Relaxed point defects in Hf3Si (P42/n)

Each is one defect in a periodic cell, named by the atoms that it adds and removes. Nearby atoms may have rearranged, and its site needn't be the most stable one. Unless it was free, the lattice is the bulk crystal's, which may come from another functional.

One interstitial Cl atom (ClHf48Si16), relaxed in r2SCAN with the lattice free:
65
Lattice="0 0.0961 -10.8489 -10.8469 -0.0472 5.4245 -0.0009 10.8337 5.3276" pbc="T T T"
Hf -0.766 0.449 -9.461
Hf -5.018 0.854 -6.753
Hf -3.605 3.985 -6.654
Hf -0.374 4.723 -6.733
Hf -1.801 1.603 -6.615
Si -7.661 0.599 -5.665
Hf -1.179 8.526 -5.631
Hf -6.607 3.113 -5.265
Si -2.235 5.978 -5.233
Hf -0.712 0.402 -4.024
Hf -4.61 5.066 -3.985
Hf -3.862 1.87 -3.936
Hf -1.511 3.672 -3.929
Hf -7.38 6.739 -3.783
Si -0.478 8.648 -2.97
Hf -7.82 1.253 -2.905
Si -4.914 7.705 -2.898
Hf -8.46 4.186 -2.81
Hf -2.374 6.672 -2.577
Hf -3.018 9.692 -2.649
Si -10.373 2.269 -2.513
Si -5.887 3.181 -2.505
Hf -6.95 9.081 -1.546
Hf -9.335 7.282 -1.448
Hf -5.032 0.783 -1.343
Hf -0.332 4.721 -1.325
Hf -6.097 5.754 -1.337
Hf -1.798 1.541 -1.204
Hf -3.575 3.911 -1.217
Si -7.673 0.513 -0.22
Si -8.574 4.938 -0.188
Hf -4.158 7.852 -0.178
Hf -1.146 8.469 -0.211
Hf -9.636 2.43 0.148
Hf -6.619 3.021 0.15
Si -3.111 10.395 0.094
Si -2.227 5.937 0.183
Hf -9.08 9.348 1.023
Hf -5.707 10.186 1.108
Hf -7.242 6.985 1.174
Hf -10.47 6.172 1.289
Hf -4.653 5.072 1.398
Hf -3.892 1.805 1.504
Hf -1.527 3.614 1.501
Si -4.915 7.714 2.442
Hf -7.805 1.158 2.523
Si -0.481 8.61 2.462
Hf -8.417 4.253 2.577
Hf -2.395 6.627 2.848
Hf -3.007 9.648 2.767
Si -10.326 2.255 2.903
Si -5.913 3.173 2.905
Hf -7.136 9.334 3.357
Hf -9.315 7.218 3.91
Hf -10.076 10.495 3.93
Hf -6.17 5.79 4.012
Si -8.58 4.898 5.246
Hf -4.152 7.767 5.234
Cl -6.706 8.03 5.274
Si -3.179 10.333 5.523
Hf -9.652 2.371 5.572
Hf -9.044 9.235 6.555
Hf -5.77 10.041 6.632
Hf -10.463 6.134 6.747
Hf -10.101 10.474 9.359
